Relaxed point defects in AlSbO4 (P-421m)

Each is one defect in a periodic cell, named by the atoms that it adds and removes. Nearby atoms may have rearranged, and its site needn't be the most stable one. Unless it was free, the lattice is the bulk crystal's, which may come from another functional.

O in place of one Sb atom (Al16O65Sb15, charge -5), loosely relaxed in r2SCAN:
96
Lattice="0 9.0767 -5.9565 9.0767 0 -5.9565 -9.0767 0 -5.9565" pbc="T T T"
O -0.82 7.659 -15.677
O -1.428 5.427 -14.117
Sb 0.009 6.819 -14.079
O 1.489 8.113 -14.142
O -3.151 8.189 -14.122
O -0.911 3.182 -12.64
Al -2.28 4.542 -12.609
Al 2.273 4.532 -12.611
O -3.631 5.903 -12.603
O 0.906 5.873 -12.628
O -5.437 7.715 -12.6
O -0.882 7.688 -12.601
O 3.651 7.706 -12.614
Al 2.285 9.045 -12.613
Al -6.8 9.061 -12.615
Al 6.81 9.072 -12.602
O -1.358 0.899 -11.262
O 1.384 3.629 -11.26
O -3.229 3.664 -11.236
O -5.907 5.431 -11.225
O 3.164 5.437 -11.187
O -1.397 5.497 -11.239
Al -4.539 6.801 -11.209
Al 0.006 6.776 -11.204
Al 4.54 6.84 -11.177
O -7.68 8.104 -11.245
O -3.166 8.166 -11.22
O 5.933 8.202 -11.164
Al 0.01 2.27 -11.11
O 1.447 8 -11.15
O -0.902 3.156 -9.857
Sb 2.192 0.068 -9.766
O 0.87 1.359 -9.826
Sb -6.813 4.512 -9.772
Sb -2.2 4.469 -9.759
Sb 6.812 4.523 -9.752
Sb -2.17 0.08 -9.698
O -3.647 1.452 -9.707
O -5.418 3.099 -9.703
O 3.7 3.076 -9.738
Sb 2.245 4.471 -9.733
O -8.235 5.906 -9.711
O -3.676 5.938 -9.718
O 0.801 5.882 -9.694
O 5.419 5.965 -9.704
O -5.412 7.679 -9.729
O -0.842 7.668 -9.701
O 3.686 7.681 -9.698
O -5.917 0.833 -8.161
O 3.208 0.784 -8.183
O 1.665 3.609 -8.192
O -7.654 3.683 -8.164
O 5.907 3.698 -8.154
O -3.229 3.759 -8.177
O -5.947 5.397 -8.174
O -1.518 5.484 -8.15
O 3.17 5.455 -8.177
Sb -4.549 6.823 -8.16
O -3.124 8.213 -8.174
O 1.424 8.176 -8.163
O -1.434 0.811 -8.136
Sb -4.515 2.261 -8.12
Sb 4.504 2.264 -8.121
Sb -0.009 6.768 -8.119
Sb 4.549 6.818 -8.116
O -0.224 3.353 -7.211
Al -2.211 0.03 -6.713
O -8.159 1.351 -6.68
O 5.463 1.359 -6.677
O -5.454 3.168 -6.674
Al 2.223 4.466 -6.721
O 0.91 5.897 -6.657
O -0.902 7.709 -6.663
O -3.643 1.368 -6.639
O 3.662 3.152 -6.619
Al -2.386 4.609 -6.647
O -3.673 5.948 -6.647
O 1.065 1.122 -6.48
O -1.444 3.146 -6.329
Al 0.054 2.263 -5.763
O -5.853 0.871 -5.284
O -1.336 0.859 -5.277
Al -4.55 2.257 -5.251
O 1.366 3.623 -5.262
Al 0.01 6.804 -5.256
O 3.307 0.827 -5.209
Al 4.566 2.256 -5.248
O -3.362 3.746 -5.19
O -1.412 5.513 -5.244
Sb -2.244 0.007 -3.819
Sb 2.249 0.011 -3.811
O -3.637 1.421 -3.749
O 0.879 1.396 -3.707
O -0.888 3.145 -3.694
O -1.405 0.835 -2.208
Sb 0.001 2.265 -2.172

O in place of one Sb atom (Al16O65Sb15, charge -2, atomic moments summing to 0.9 μB), loosely relaxed in r2SCAN:
96
Lattice="0 9.0767 -5.9565 9.0767 0 -5.9565 -9.0767 0 -5.9565" pbc="T T T"
O -0.858 7.626 -15.695
O -1.414 5.403 -14.14
Sb -0.005 6.828 -14.086
O -3.172 8.172 -14.147
O 1.429 8.2 -14.11
Al 2.344 9.001 -12.664
O -0.922 3.189 -12.597
Al 2.273 4.539 -12.602
Al -2.283 4.551 -12.619
O -3.633 5.9 -12.619
O 0.909 5.913 -12.628
O -5.443 7.71 -12.62
O -0.915 7.705 -12.613
O 3.651 7.692 -12.618
Al -6.792 9.06 -12.619
Al 6.806 9.072 -12.603
O 1.335 8.225 -11.26
O -1.367 0.898 -11.248
O 1.369 3.635 -11.248
O -3.225 3.66 -11.244
O -5.905 5.437 -11.22
O 3.167 5.433 -11.191
O -1.392 5.493 -11.244
Al -4.538 6.805 -11.217
Al -0.024 6.798 -11.224
Al 4.538 6.806 -11.205
O -7.683 8.118 -11.245
O -3.17 8.172 -11.22
O 5.911 8.178 -11.191
Al 0 2.267 -11.057
Sb 2.197 0.071 -9.779
O 0.888 1.382 -9.762
O -0.885 3.154 -9.763
Sb -6.804 4.538 -9.754
Sb -2.196 4.464 -9.779
Sb 6.807 4.537 -9.767
Sb -2.271 9.072 -9.754
Sb 2.271 9.074 -9.766
Sb -2.219 0.048 -9.728
O -3.717 1.408 -9.739
O -5.41 3.125 -9.705
O 3.718 3.125 -9.739
Sb 2.22 4.486 -9.728
O -8.219 5.932 -9.706
O -3.661 5.928 -9.712
O 5.409 5.935 -9.743
O 0.861 5.986 -9.739
O -5.416 7.683 -9.713
O -0.857 7.678 -9.705
O 3.668 7.675 -9.742
O -1.49 0.777 -8.153
O 3.145 0.837 -8.154
O -5.94 0.853 -8.183
O -7.664 3.68 -8.158
O -3.145 3.697 -8.153
O 5.941 3.682 -8.183
O 1.489 3.76 -8.152
O -5.946 5.398 -8.164
O -1.429 5.411 -8.153
O 3.173 5.438 -8.19
Sb -4.54 6.807 -8.162
O -3.132 8.214 -8.164
O 1.414 8.208 -8.183
Sb -4.514 2.262 -8.13
Sb 4.517 2.273 -8.129
Sb 0.007 6.782 -8.13
Sb 4.539 6.805 -8.13
O 0.006 2.266 -7.514
Al -2.262 0.004 -6.705
O -3.638 1.351 -6.657
O 5.432 1.359 -6.671
O -5.43 3.175 -6.671
O 3.639 3.182 -6.657
Al 2.263 4.53 -6.704
Al -2.346 4.614 -6.708
O -3.653 5.92 -6.662
O 0.916 5.906 -6.656
O -0.908 7.698 -6.672
O -8.154 1.345 -6.64
O 0.792 1.473 -6.625
O -0.787 3.052 -6.629
O -5.85 0.874 -5.288
O 3.12 0.932 -5.304
Al -4.546 2.242 -5.267
Al 4.547 2.292 -5.267
O -3.118 3.602 -5.305
O -1.334 5.385 -5.305
Al 0.025 6.813 -5.268
O -1.353 0.912 -5.236
O 1.355 3.621 -5.236
Al 0.001 2.265 -5.115
O -3.664 1.41 -3.749
O 0.863 1.405 -3.701
O -0.861 3.128 -3.702
O -1.412 0.854 -2.202
Sb 0.001 2.267 -2.087

O in place of one Sb atom (Al16O65Sb15, charge -4, atomic moments summing to 0.9 μB), loosely relaxed in r2SCAN:
96
Lattice="0 9.0767 -5.9565 9.0767 0 -5.9565 -9.0767 0 -5.9565" pbc="T T T"
O -0.831 7.649 -15.677
O -1.414 5.416 -14.121
Sb 0.01 6.835 -14.075
O 1.468 8.15 -14.126
O -3.16 8.18 -14.125
O -0.915 3.185 -12.653
Al -2.277 4.546 -12.603
Al 2.277 4.541 -12.6
O -3.629 5.9 -12.604
O 0.902 5.882 -12.624
O -5.439 7.708 -12.603
O -0.89 7.696 -12.594
O 3.633 7.713 -12.603
Al -6.79 9.059 -12.611
Al 6.805 9.068 -12.599
O -1.35 0.88 -11.266
O 1.388 3.623 -11.264
O -3.246 3.68 -11.236
O -5.899 5.436 -11.221
O 3.156 5.426 -11.167
O -1.408 5.512 -11.235
Al -4.534 6.802 -11.201
Al -0.001 6.784 -11.204
Al 4.525 6.824 -11.184
O -7.681 8.115 -11.242
O 1.423 8.052 -11.164
O -3.168 8.167 -11.22
O 5.922 8.193 -11.164
Al 0.023 2.247 -11.132
O -0.912 3.167 -9.957
Sb 2.192 0.078 -9.759
O 0.887 1.384 -9.81
Sb -6.808 4.532 -9.765
Sb -2.2 4.468 -9.76
Sb -2.264 9.076 -9.763
Sb 2.277 9.068 -9.762
Sb -2.184 0.07 -9.706
O -3.651 1.458 -9.708
O -5.411 3.118 -9.695
O 3.698 3.1 -9.722
Sb 2.207 4.458 -9.708
Sb 6.815 4.53 -9.744
O -8.228 5.92 -9.704
O -3.671 5.938 -9.693
O 0.813 5.92 -9.707
O 5.408 5.938 -9.71
O -5.415 7.683 -9.72
O -0.848 7.681 -9.695
O 3.683 7.663 -9.697
O -5.922 0.845 -8.164
O 3.197 0.8 -8.17
O -7.653 3.677 -8.169
O 1.497 3.703 -8.151
O 5.929 3.684 -8.164
O -5.95 5.398 -8.164
O 3.169 5.431 -8.168
O -3.13 8.219 -8.163
O 1.425 8.191 -8.163
O -1.432 0.78 -8.147
Sb -4.509 2.267 -8.118
Sb 4.512 2.258 -8.119
O -3.177 3.734 -8.141
O -1.468 5.451 -8.142
Sb -4.561 6.83 -8.139
Sb 0.003 6.78 -8.118
Sb 4.546 6.803 -8.116
O -0.64 2.943 -7.703
Al -2.216 0.018 -6.709
Al 2.234 0.034 -6.653
O -8.156 1.35 -6.68
O 5.464 1.368 -6.668
O -5.438 3.174 -6.666
Al 2.252 4.484 -6.71
O -0.905 7.707 -6.666
O -3.619 1.375 -6.645
O 3.65 3.16 -6.638
Al -2.343 4.613 -6.645
O -3.666 5.936 -6.643
O 0.893 5.887 -6.645
O 1.03 1.239 -6.457
O -1.015 3.273 -6.408
Al 0.102 2.163 -5.373
O -5.846 0.874 -5.285
O -1.363 0.896 -5.254
Al -4.546 2.255 -5.252
O 1.371 3.632 -5.256
Al 0.014 6.816 -5.252
O 3.293 0.847 -5.207
Al 4.562 2.272 -5.247
O -3.229 3.67 -5.238
O -1.401 5.498 -5.238
O -3.65 1.42 -3.747
O 0.873 1.395 -3.717
O -0.857 3.125 -3.746
O -1.408 0.845 -2.211
Sb -0.001 2.27 -2.157

Al in place of one O atom (Al17O63Sb16, charge +1), loosely relaxed in r2SCAN:
96
Lattice="0 9.0767 -5.9565 9.0767 0 -5.9565 -9.0767 0 -5.9565" pbc="T T T"
O -0.831 7.669 -15.694
O -1.433 5.412 -14.155
O 1.416 8.171 -14.181
Sb -0.023 6.787 -14.113
O -3.088 8.246 -14.147
O -0.954 3.178 -12.679
Al -2.27 4.578 -12.655
O 0.914 5.927 -12.658
Al 2.205 8.778 -12.656
Al 2.273 4.543 -12.604
O -3.632 5.933 -12.625
O -0.879 7.743 -12.649
O 3.636 7.686 -12.608
O -5.434 7.768 -12.619
Al 6.823 9.06 -12.625
O 1.309 3.592 -11.401
O -1.385 0.933 -11.272
Al -0.002 2.277 -11.279
O -3.187 3.694 -11.261
O -1.383 5.484 -11.266
O -3.176 8.165 -11.259
O 3.123 5.411 -11.173
Al -0.028 6.796 -11.237
Al 4.497 6.752 -11.192
Al -4.496 6.895 -11.215
O -7.687 8.121 -11.243
O 1.401 8.1 -11.183
O 5.913 8.192 -11.216
O -5.857 5.56 -11.123
Sb -2.21 0.026 -9.77
Sb 2.228 0.043 -9.794
O 0.817 1.357 -9.843
O -5.378 3.143 -9.771
O -0.92 3.15 -9.829
Sb -2.25 4.576 -9.785
Sb 6.776 4.573 -9.786
O -8.24 5.89 -9.755
Sb -2.318 9.019 -9.751
O -3.656 1.418 -9.712
O 3.757 3.065 -9.745
Sb 2.117 4.408 -9.743
Sb -6.785 4.554 -9.733
O -3.653 5.997 -9.718
O 0.774 6.022 -9.749
O 5.402 5.99 -9.717
O -0.9 7.692 -9.736
O -5.361 7.774 -9.66
O 3.715 7.763 -9.741
Sb 2.244 9.074 -9.741
O -5.964 0.898 -8.208
O -1.37 0.907 -8.192
Sb 4.602 2.266 -8.211
Sb 0.025 2.435 -8.164
O -7.659 3.664 -8.222
O -3.149 3.713 -8.216
O 5.939 3.702 -8.185
O -5.944 5.414 -8.175
O -1.405 5.389 -8.169
Sb -0.02 6.826 -8.173
O 1.405 8.22 -8.177
Sb -4.529 2.287 -8.136
O 3.173 5.537 -8.147
Sb -4.523 6.795 -8.121
Sb 4.566 6.876 -8.136
O -3.14 8.209 -8.129
O 2.986 0.993 -8.028
Al -6.82 0.008 -6.679
Al -2.262 0.019 -6.706
O -8.204 1.319 -6.724
O -3.636 1.368 -6.689
O 5.428 1.398 -6.686
O -5.435 3.193 -6.696
O 3.586 3.244 -6.742
Al -2.295 4.53 -6.668
O -3.65 5.885 -6.655
O 0.887 5.892 -6.702
O -0.897 7.717 -6.69
O -1.04 3.15 -6.569
Al 2.43 4.985 -6.642
O 0.846 1.203 -6.43
Al 2.223 2.237 -6.276
O 1.5 3.635 -5.406
O -5.905 0.915 -5.294
O -1.461 0.861 -5.254
O 3.139 1.02 -5.31
Al -4.549 2.27 -5.29
O -3.211 3.641 -5.255
O -1.38 5.47 -5.279
Al -0.018 6.816 -5.282
Al -0.294 2.181 -5.234
Al 4.761 2.295 -5.217
O -3.7 1.324 -3.781
O 0.833 1.426 -3.799
O -0.878 3.154 -3.768
O -1.444 0.866 -2.247
Sb -0.021 2.27 -2.187

Al in place of one O atom (Al17O63Sb16, charge +3), loosely relaxed in r2SCAN:
96
Lattice="0 9.0767 -5.9565 9.0767 0 -5.9565 -9.0767 0 -5.9565" pbc="T T T"
O -0.859 7.664 -15.69
O -1.424 5.39 -14.166
O -3.118 8.255 -14.159
Sb -0.037 6.817 -14.092
O 1.38 8.225 -14.148
O -0.932 3.173 -12.699
Al -2.253 4.563 -12.67
O 0.911 5.921 -12.652
O -5.476 7.696 -12.66
Al 2.302 8.874 -12.691
Al 2.258 4.543 -12.597
O -3.634 5.92 -12.636
O -0.926 7.724 -12.638
O 3.641 7.659 -12.615
Al 6.829 9.064 -12.631
O -1.372 0.931 -11.272
Al -0.026 2.269 -11.289
O 1.303 3.615 -11.283
O -3.181 3.7 -11.271
O -1.36 5.455 -11.262
O -7.72 8.153 -11.253
O -3.198 8.202 -11.259
O 1.343 8.167 -11.254
O 3.137 5.394 -11.165
Al -0.033 6.79 -11.247
Al 4.535 6.771 -11.209
Al -4.494 6.888 -11.222
O 5.894 8.215 -11.205
O -5.83 5.542 -11.138
O -5.544 3.042 -9.884
Sb -2.202 0.03 -9.76
Sb 2.25 -0.001 -9.792
O 0.845 1.385 -9.791
O -0.937 3.127 -9.809
Sb -2.265 4.578 -9.79
Sb 6.764 4.551 -9.781
O -0.894 7.667 -9.753
Sb -2.307 9.059 -9.774
O -3.634 1.446 -9.71
O 3.626 3.079 -9.711
Sb 2.162 4.461 -9.745
Sb -6.785 4.676 -9.687
O -8.218 5.986 -9.723
O -3.636 6.009 -9.731
O 0.832 5.973 -9.709
O 5.389 5.961 -9.723
O 3.661 7.634 -9.725
O -5.387 7.696 -9.686
Sb 2.244 8.964 -9.741
O -5.957 0.836 -8.232
O -1.306 0.913 -8.186
Sb 4.519 2.248 -8.172
Sb -4.568 2.264 -8.151
Sb 0.097 2.441 -8.236
O -7.667 3.714 -8.213
O -3.229 3.736 -8.246
O 5.87 3.702 -8.182
O -1.42 5.387 -8.184
O 3.117 5.35 -8.164
Sb -0.062 6.829 -8.156
O -3.126 8.243 -8.158
O 1.342 8.239 -8.179
O 3.096 0.85 -8.149
O -5.886 5.394 -8.135
Sb -4.491 6.816 -8.13
Sb 4.567 6.826 -8.143
Al -6.821 0.007 -6.684
Al -2.275 0.02 -6.724
O -8.162 1.37 -6.735
O -3.635 1.379 -6.71
O 5.468 1.393 -6.712
O -5.482 3.16 -6.698
O -0.969 3.201 -6.733
Al -2.319 4.554 -6.691
O -3.623 5.908 -6.654
O 0.885 5.911 -6.715
O -0.932 7.706 -6.673
O 0.995 1.539 -6.557
O 3.467 3.112 -6.626
Al 2.374 4.902 -6.588
Al 2.252 2.303 -5.476
O 3.207 0.837 -5.298
O -5.896 0.886 -5.295
O -1.412 0.869 -5.297
Al -4.561 2.251 -5.294
Al -0.355 2.265 -5.323
Al 4.856 2.268 -5.255
O -3.196 3.616 -5.281
O 1.383 3.816 -5.298
O -1.366 5.429 -5.275
Al -0.037 6.819 -5.274
O 1.01 1.54 -3.945
O -3.687 1.404 -3.777
O -0.897 3.12 -3.793
O -1.351 0.841 -2.291
Sb 0.016 2.289 -2.223

Al in place of one O atom (Al17O63Sb16, charge +5), loosely relaxed in r2SCAN:
96
Lattice="0 9.0767 -5.9565 9.0767 0 -5.9565 -9.0767 0 -5.9565" pbc="T T T"
O -0.858 7.703 -15.666
Sb -2.326 9.064 -15.746
O -1.45 5.382 -14.183
O -3.137 8.179 -14.16
O 1.416 8.169 -14.19
Sb -0.026 6.776 -14.108
Al 2.267 4.546 -12.679
O -3.689 5.842 -12.651
O 0.879 5.872 -12.657
O -0.925 7.701 -12.664
O -0.876 3.204 -12.641
Al -2.262 4.522 -12.617
O -5.455 7.695 -12.627
O 3.645 7.761 -12.632
Al -2.336 8.999 -12.636
Al 2.296 9.02 -12.635
O 3.196 5.511 -11.338
Al -0.038 6.801 -11.256
O 5.925 8.148 -11.255
O -1.335 0.921 -11.185
Al 0.031 2.286 -11.241
O -3.151 3.603 -11.207
O 1.396 3.641 -11.241
O -1.377 5.449 -11.226
Al -4.482 6.848 -11.207
Al 4.538 6.865 -11.248
O -3.165 8.134 -11.223
O -7.667 8.226 -11.225
O 1.332 8.159 -11.233
O -5.82 5.53 -11.128
Sb 2.373 4.637 -9.912
O -8.32 5.808 -9.887
Sb 2.324 0.027 -9.753
Sb -2.278 4.557 -9.76
Sb 2.272 9.034 -9.764
Sb -2.286 9.055 -9.762
O -3.707 1.378 -9.72
O 0.921 1.481 -9.677
O -5.354 3.139 -9.713
O 3.633 3.138 -9.673
Sb 6.684 4.506 -9.738
Sb -6.672 4.567 -9.688
O 0.833 5.85 -9.678
O 5.311 5.9 -9.727
O -3.674 5.958 -9.682
O 3.66 7.623 -9.725
O -5.352 7.722 -9.727
O -0.854 7.66 -9.726
O -0.75 3.206 -9.645
O -5.968 0.843 -8.194
O -1.514 0.839 -8.157
O 3.128 0.861 -8.155
O -3.083 3.614 -8.176
O 5.972 3.605 -8.166
O -7.645 3.692 -8.216
O 3.009 5.332 -8.174
O -5.966 5.487 -8.154
O 1.426 8.143 -8.163
O -3.095 8.242 -8.161
Sb -0.135 2.106 -8.149
Sb -4.543 2.227 -8.127
Sb 4.565 2.209 -8.13
O -1.441 5.404 -8.131
Sb -0.03 6.803 -8.147
Sb 4.531 6.821 -8.131
Sb -4.533 6.883 -8.141
Al -6.791 0.032 -6.69
Al 6.823 0.058 -6.682
O -3.655 1.319 -6.669
O 0.924 1.341 -6.729
O -8.167 1.373 -6.691
O -5.436 3.194 -6.699
O 3.646 3.162 -6.696
Al -2.511 4.607 -6.725
O -3.687 5.942 -6.683
O -0.872 7.77 -6.689
O 5.45 1.35 -6.647
O -0.697 3.257 -6.606
O 0.831 5.753 -6.605
Al 2.64 4.635 -6.55
Al 0.028 4.537 -5.457
O -5.91 0.938 -5.278
O -1.405 0.854 -5.306
O 3.138 0.91 -5.264
Al -0.001 1.924 -5.253
Al -4.567 2.239 -5.29
Al 4.549 2.232 -5.252
O -3.203 3.61 -5.297
O 1.536 3.65 -5.294
O -1.463 5.452 -5.306
Al 0.016 7.145 -5.245
O -0.73 3.274 -3.957
O -3.695 1.403 -3.788
O 0.846 1.37 -3.752
O -1.429 0.942 -2.275
Sb 0.02 2.295 -2.187

Al in place of one O atom (Al17O63Sb16, charge -1), loosely relaxed in r2SCAN:
96
Lattice="0 9.0767 -5.9565 9.0767 0 -5.9565 -9.0767 0 -5.9565" pbc="T T T"
O -0.898 7.712 -15.664
O -1.374 5.391 -14.129
Sb 0.023 6.832 -14.081
O 1.448 8.218 -14.145
O -3.117 8.257 -14.12
O -0.989 3.125 -12.648
Al -2.258 4.532 -12.621
Al 2.259 4.533 -12.553
O -3.544 5.937 -12.62
O 0.918 5.941 -12.61
O -0.902 7.723 -12.624
O 3.607 7.697 -12.595
O -5.408 7.756 -12.624
Al 2.255 9.056 -12.612
O -1.366 0.878 -11.27
Al -0.02 2.253 -11.262
O 1.31 3.575 -11.306
O -7.654 8.175 -11.256
O -3.212 3.669 -11.242
O -5.758 5.518 -11.18
O -1.344 5.452 -11.225
Al -4.479 6.83 -11.214
Al 0.006 6.811 -11.227
Al 4.474 6.775 -11.174
O 1.382 8.149 -11.18
O -3.185 8.176 -11.246
O 5.888 8.169 -11.222
O 3.127 5.392 -11.115
O -0.962 3.065 -9.856
Sb -2.261 0.036 -9.769
Sb 2.303 0.007 -9.772
O 0.849 1.297 -9.843
Sb -2.234 4.497 -9.784
O -3.644 1.4 -9.717
O 3.715 3.042 -9.711
O -5.315 3.058 -9.704
Sb -6.898 4.444 -9.742
Sb 2.109 4.398 -9.671
Sb 6.838 4.541 -9.726
O 5.492 5.994 -9.719
O -8.273 6.091 -9.739
O 0.798 6.066 -9.713
O -5.344 7.705 -9.708
O -0.953 7.669 -9.738
O 3.707 7.686 -9.696
Sb -2.337 9.05 -9.747
O -3.556 5.992 -9.644
O -5.935 0.851 -8.169
O -1.387 0.873 -8.176
O 3.114 0.877 -8.154
Sb 0.139 2.236 -8.172
O -3.159 3.703 -8.2
O 5.962 3.679 -8.178
Sb -0.012 6.946 -8.194
O 1.418 8.267 -8.186
Sb -4.54 2.251 -8.131
Sb 4.561 2.258 -8.149
O -5.956 5.387 -8.139
O 3.254 5.451 -8.111
Sb -4.594 6.782 -8.114
Sb 4.597 6.84 -8.112
O -3.161 8.2 -8.134
O -7.703 3.631 -7.951
O -1.23 5.267 -8.021
Al -6.776 0.016 -6.679
Al -2.244 0.017 -6.688
Al 6.77 0.008 -6.665
O -8.202 1.285 -6.682
O -3.598 1.396 -6.658
O 5.458 1.364 -6.679
O -5.385 3.193 -6.651
O 3.697 3.161 -6.672
O 0.904 6.001 -6.708
O -0.919 7.743 -6.675
O 0.834 1.166 -6.569
Al -2.621 4.435 -6.642
Al 2.69 4.655 -6.611
O -3.673 5.895 -6.63
O -1.164 3.143 -6.46
Al -0.124 4.557 -6.511
O 1.266 3.683 -5.968
O -5.866 0.897 -5.288
O 3.211 0.901 -5.281
Al -0.065 2.079 -5.278
O -1.279 5.408 -5.333
O -1.398 0.854 -5.232
Al -4.569 2.252 -5.246
Al 4.582 2.26 -5.246
O -3.276 3.672 -5.154
Al 0.021 7.03 -5.21
Sb 2.308 0.016 -3.817
O -3.673 1.377 -3.763
O 0.905 1.452 -3.777
O -0.803 3.149 -3.789
O -1.405 0.842 -2.252
Sb 0.02 2.274 -2.153

Al in place of one O atom (Al17O63Sb16, charge -3), loosely relaxed in r2SCAN:
96
Lattice="0 9.0767 -5.9565 9.0767 0 -5.9565 -9.0767 0 -5.9565" pbc="T T T"
O -0.89 7.732 -15.634
O -1.375 5.389 -14.134
Sb 0.014 6.845 -14.089
O 1.47 8.211 -14.145
O -3.128 8.258 -14.122
O -0.973 3.132 -12.66
O -0.905 7.738 -12.659
Al -2.252 4.531 -12.612
Al 2.267 4.521 -12.555
O -3.527 5.94 -12.622
O 0.914 5.931 -12.642
O 3.64 7.696 -12.617
O -5.392 7.755 -12.621
Al 2.274 9.05 -12.618
Al 6.791 9.076 -12.581
Al -0.02 2.257 -11.257
O 1.314 3.57 -11.311
Al 0.016 6.819 -11.253
O -3.218 8.207 -11.269
O -1.449 0.994 -11.231
O -3.198 3.662 -11.224
O -1.357 5.439 -11.231
O -5.722 5.509 -11.174
Al -4.463 6.831 -11.219
Al 4.477 6.764 -11.178
O 1.453 8.125 -11.226
O -7.594 8.158 -11.239
O 5.817 8.201 -11.196
O 3.138 5.386 -11.13
O -0.881 7.832 -10.029
O 0.841 1.269 -9.852
O -0.921 3.074 -9.857
Sb -2.27 0.035 -9.772
Sb 2.323 0.007 -9.767
Sb -2.2 4.485 -9.75
O 0.811 6.048 -9.83
Sb -2.308 9.06 -9.781
Sb 2.31 9.07 -9.782
O -3.67 1.392 -9.71
O -5.341 3.052 -9.729
O 3.704 3.05 -9.713
Sb -6.89 4.457 -9.75
Sb 2.021 4.464 -9.662
Sb 6.843 4.528 -9.736
O 5.491 5.98 -9.718
O -8.263 6.11 -9.719
O -5.317 7.702 -9.695
O 3.716 7.667 -9.699
O -3.532 5.989 -9.649
O -5.935 0.867 -8.172
O -1.404 0.896 -8.181
Sb 0.161 2.235 -8.157
O -3.239 3.666 -8.22
O 5.963 3.685 -8.174
Sb -0.147 7.063 -8.191
O 1.504 8.275 -8.19
O 3.109 0.887 -8.15
Sb -4.571 2.244 -8.135
Sb 4.54 2.288 -8.149
O -5.933 5.378 -8.145
O 3.25 5.453 -8.096
Sb -4.549 6.774 -8.114
Sb 4.594 6.83 -8.109
O -3.099 8.175 -8.141
O -7.671 3.601 -7.956
O -1.328 5.02 -7.96
Al -6.767 0 -6.688
Al -2.258 0.041 -6.696
O -8.208 1.272 -6.668
O -3.621 1.398 -6.664
O 5.442 1.37 -6.694
O 3.675 3.198 -6.669
Al -2.609 4.38 -6.677
O 0.826 1.119 -6.572
O -5.399 3.189 -6.641
Al 2.59 4.711 -6.593
O -3.66 5.87 -6.624
O 0.954 5.941 -6.574
Al -0.137 4.559 -6.518
O -1.152 3.104 -6.447
O -0.951 7.865 -6.363
O 1.223 3.602 -5.965
O -5.86 0.9 -5.288
O -1.454 0.942 -5.272
O 3.216 0.904 -5.284
Al -0.046 2.091 -5.297
O -1.283 5.373 -5.307
Al -4.573 2.257 -5.237
Al 4.578 2.27 -5.25
O -3.275 3.654 -5.162
Al 0.06 7.024 -5.2
O 0.903 1.442 -3.791
O -0.799 3.139 -3.767
O -3.678 1.368 -3.743
O -1.385 0.825 -2.246
Sb 0.027 2.257 -2.155

Al in place of one O atom (Al17O63Sb16, charge +2, atomic moments summing to 0.9 μB), loosely relaxed in r2SCAN:
96
Lattice="0 9.0767 -5.9565 9.0767 0 -5.9565 -9.0767 0 -5.9565" pbc="T T T"
O -0.859 7.662 -15.699
O -1.417 5.39 -14.168
O 1.372 8.235 -14.152
O -3.12 8.256 -14.161
Sb -0.038 6.823 -14.097
O -0.945 3.167 -12.703
Al -2.254 4.568 -12.669
O 0.91 5.934 -12.66
Al 2.273 8.904 -12.683
Al 2.255 4.546 -12.596
O -3.605 5.938 -12.622
O -5.456 7.717 -12.65
O -0.928 7.726 -12.639
O 3.625 7.67 -12.616
Al 6.833 9.062 -12.636
O -1.38 0.93 -11.282
Al -0.018 2.273 -11.289
O 1.294 3.613 -11.343
O -3.195 3.707 -11.275
O -1.36 5.459 -11.265
O -7.71 8.136 -11.263
O -3.202 8.204 -11.257
O 3.133 5.395 -11.171
Al -0.032 6.799 -11.246
Al 4.516 6.759 -11.207
Al -4.493 6.892 -11.22
O 1.349 8.163 -11.245
O 5.892 8.217 -11.213
O -5.829 5.541 -11.144
O -5.546 3.043 -9.888
Sb -2.202 0.027 -9.767
Sb 2.237 0.013 -9.803
O 0.833 1.366 -9.838
O -0.952 3.123 -9.83
Sb -2.259 4.573 -9.792
Sb 6.762 4.552 -9.781
Sb -2.312 9.055 -9.768
O -3.629 1.451 -9.711
O 3.675 3.068 -9.739
Sb 2.137 4.442 -9.747
Sb -6.787 4.678 -9.693
O -8.217 5.99 -9.728
O -3.635 6.011 -9.725
O 0.826 6.032 -9.736
O 5.408 5.977 -9.726
O 3.675 7.645 -9.724
O -5.395 7.7 -9.685
O -0.912 7.673 -9.747
Sb 2.25 8.96 -9.737
O -5.948 0.836 -8.229
O -1.322 0.895 -8.188
O 3.088 0.857 -8.155
Sb -4.563 2.266 -8.153
Sb 4.513 2.257 -8.183
Sb 0.085 2.443 -8.209
O -7.67 3.72 -8.22
O -3.234 3.739 -8.25
O 5.872 3.71 -8.178
O -1.414 5.376 -8.181
Sb -0.053 6.819 -8.169
O -3.134 8.243 -8.15
O 1.352 8.236 -8.172
O -5.891 5.397 -8.14
O 3.181 5.398 -8.139
Sb -4.501 6.823 -8.126
Sb 4.574 6.822 -8.135
Al -6.812 0.003 -6.682
Al -2.278 0.02 -6.723
O -8.165 1.357 -6.74
O -3.632 1.381 -6.708
O 5.461 1.398 -6.723
O -5.477 3.162 -6.707
O -1.031 3.171 -6.671
Al -2.318 4.543 -6.686
O -3.628 5.91 -6.657
O 0.893 5.899 -6.723
O -0.925 7.698 -6.683
O 3.455 3.114 -6.632
Al 2.393 4.892 -6.613
O 1.006 1.468 -6.463
Al 2.258 2.299 -5.464
O 3.229 0.842 -5.277
O -5.887 0.885 -5.301
O -1.413 0.852 -5.288
Al -0.347 2.24 -5.31
Al -4.557 2.255 -5.293
Al 4.859 2.262 -5.26
O -3.214 3.633 -5.274
O 1.385 3.809 -5.296
O -1.366 5.433 -5.274
Al -0.031 6.813 -5.283
O 1.007 1.531 -3.904
O -3.674 1.396 -3.774
O -0.902 3.113 -3.787
O -1.355 0.838 -2.283
Sb 0.016 2.288 -2.217
